Relaxed crystal structures

Ni2Pt4Si3 (I4/mmm), relaxed in r2SCAN:
{"group": "I4/mmm", "cell": {"a": 3.972, "c": 16.336}, "sites": [["Si", "2a", 0, 0, 0], ["Si", "4e", 0, 0, 0.3216], ["Pt", "8g", 0, 0.5, 0.0879], ["Ni", "4d", 0, 0.5, 0.25]]}

Rh2Pt4Si3 (I4/mmm), relaxed in r2SCAN:
{"group": "I4/mmm", "cell": {"a": 3.993, "c": 16.919}, "sites": [["Si", "2a", 0, 0, 0], ["Si", "4e", 0, 0, 0.3264], ["Pt", "8g", 0, 0.5, 0.0843], ["Rh", "4d", 0, 0.5, 0.25]]}

Rh2Pt8Si5 (I4/mmm), relaxed in r2SCAN:
{"group": "I4/mmm", "cell": {"a": 4.007, "c": 28.289}, "sites": [["Si", "2a", 0, 0, 0], ["Si", "4e", 0, 0, 0.3981], ["Si", "4e", 0, 0, 0.2049], ["Pt", "8g", 0, 0.5, 0.0504], ["Pt", "8g", 0, 0.5, 0.1511], ["Rh", "4d", 0, 0.5, 0.25]]}

Pt6Si2P (I4/mmm), relaxed in r2SCAN:
{"group": "I4/mmm", "cell": {"a": 3.9, "c": 18.355}, "sites": [["P", "2a", 0, 0, 0], ["Si", "4e", 0, 0, 0.3321], ["Pt", "8g", 0, 0.5, 0.0834], ["Pt", "4d", 0, 0.5, 0.25]]}

Pt12Si5P (P4/mmm), relaxed in r2SCAN:
{"group": "P4/mmm", "cell": {"a": 3.923, "c": 18.097}, "sites": [["P", "1a", 0, 0, 0], ["Si", "2h", 0.5, 0.5, 0.1685], ["Si", "2g", 0, 0, 0.3342], ["Si", "1d", 0.5, 0.5, 0.5], ["Pt", "4i", 0, 0.5, 0.0839], ["Pt", "4i", 0, 0.5, 0.2511], ["Pt", "4i", 0, 0.5, 0.4172]]}

Pt6Si2As (I4/mmm), relaxed in r2SCAN:
{"group": "I4/mmm", "cell": {"a": 3.914, "c": 18.867}, "sites": [["As", "2a", 0, 0, 0], ["Si", "4e", 0, 0, 0.3295], ["Pt", "8g", 0, 0.5, 0.0915], ["Pt", "4d", 0, 0.5, 0.25]]}

Pt8Si3S (P4/nmm), relaxed in r2SCAN:
{"group": "P4/nmm", "origin": 2, "cell": {"a": 5.514, "c": 13.304}, "sites": [["S", "2c", 0.25, 0.25, 0.0628], ["Pt", "8j", -0.003, -0.003, 0.1617], ["Si", "4f", 0.75, 0.25, 0.2716], ["Pt", "8j", 0.0002, 0.0002, 0.3878], ["Si", "2c", 0.25, 0.25, 0.4995]]}
